Relaxed structures: Cd0.5Mg0.5Se/MgSe on InP(001)

Each layer is strained to the substrate's lattice, and an alloy is one quasirandom cell.

A superlattice of the two layers (Cd12Mg36Se48), relaxed in r2SCAN:
96
Lattice="8.3226 0 0 0 8.3226 0 0 0 36.6639" pbc="T T T"
Mg 4.172 4.168 0.739
Mg 4.168 8.32 0.735
Mg 8.311 4.16 0.758
Cd 8.301 8.307 0.754
Se 2.086 4.16 2.213
Se 6.237 4.227 2.255
Se 2.137 8.319 2.277
Se 6.171 8.276 2.32
Cd 6.22 2.112 3.842
Cd 2.098 2.098 3.865
Cd 2.11 6.219 3.876
Mg 6.233 6.232 3.85
Se 8.315 2.091 5.447
Se 4.235 6.172 5.443
Se 8.269 6.241 5.386
Se 4.165 2.134 5.504
Mg 4.172 4.172 7.033
Cd 4.186 8.295 7.016
Cd 8.309 8.307 7.03
Cd 8.294 4.186 7.053
Se 2.136 4.232 8.568
Se 6.17 4.164 8.628
Se 2.088 8.27 8.623
Se 6.244 8.318 8.68
Cd 2.11 2.108 10.145
Mg 6.232 2.096 10.133
Mg 6.222 6.226 10.147
Mg 2.096 6.233 10.158
Se 8.318 6.169 11.614
Se 4.234 2.087 11.733
Se 8.27 2.14 11.671
Se 4.162 6.241 11.676
Mg 4.179 4.181 13.207
Mg 8.308 4.173 13.215
Mg 4.173 8.309 13.191
Cd 8.296 8.297 13.19
Se 2.084 4.164 14.672
Se 6.243 4.236 14.729
Se 2.128 8.315 14.716
Se 6.18 8.264 14.776
Cd 2.084 2.091 16.311
Cd 6.233 2.104 16.293
Cd 2.095 6.226 16.333
Mg 6.245 6.237 16.327
Se 4.162 2.085 17.941
Se 8.317 2.084 17.924
Se 4.225 6.233 17.901
Se 8.274 6.241 17.884
Mg 4.165 4.172 19.41
Mg 8.318 4.172 19.4
Mg 4.167 8.312 19.401
Mg 8.318 8.313 19.393
Se 2.076 4.168 20.899
Se 6.246 4.163 20.912
Se 2.079 8.315 20.89
Se 6.245 8.318 20.904
Mg 2.08 2.079 22.39
Mg 6.244 2.078 22.401
Mg 2.079 6.243 22.403
Mg 6.243 6.242 22.407
Se 0.004 2.079 23.897
Se 4.158 2.079 23.895
Se 0.001 6.242 23.904
Se 4.16 6.242 23.902
Mg 0.001 0.001 25.4
Mg 4.16 0.001 25.398
Mg 0.001 4.159 25.398
Mg 4.16 4.159 25.397
Se 2.08 -0.001 26.898
Se 6.242 -0.001 26.897
Se 2.08 4.16 26.898
Se 6.242 4.16 26.897
Mg 2.079 2.079 28.395
Mg 6.243 2.079 28.396
Mg 2.079 6.242 28.396
Mg 6.243 6.242 28.396
Se 0 2.078 29.895
Se 4.16 2.076 29.89
Se 0 6.242 29.896
Se 4.16 6.244 29.891
Mg 0.001 0 31.398
Mg 4.159 0 31.394
Mg 0 4.159 31.392
Mg 4.159 4.159 31.381
Se 2.081 0.003 32.898
Se 6.239 0 32.891
Se 2.086 4.156 32.885
Se 6.234 4.157 32.878
Mg 2.09 2.084 34.398
Mg 6.229 2.084 34.385
Mg 2.092 6.235 34.383
Mg 6.228 6.235 34.377
Se 8.319 6.178 35.848
Se 4.167 2.082 35.907
Se 8.314 2.131 35.866
Se 4.163 6.244 35.894
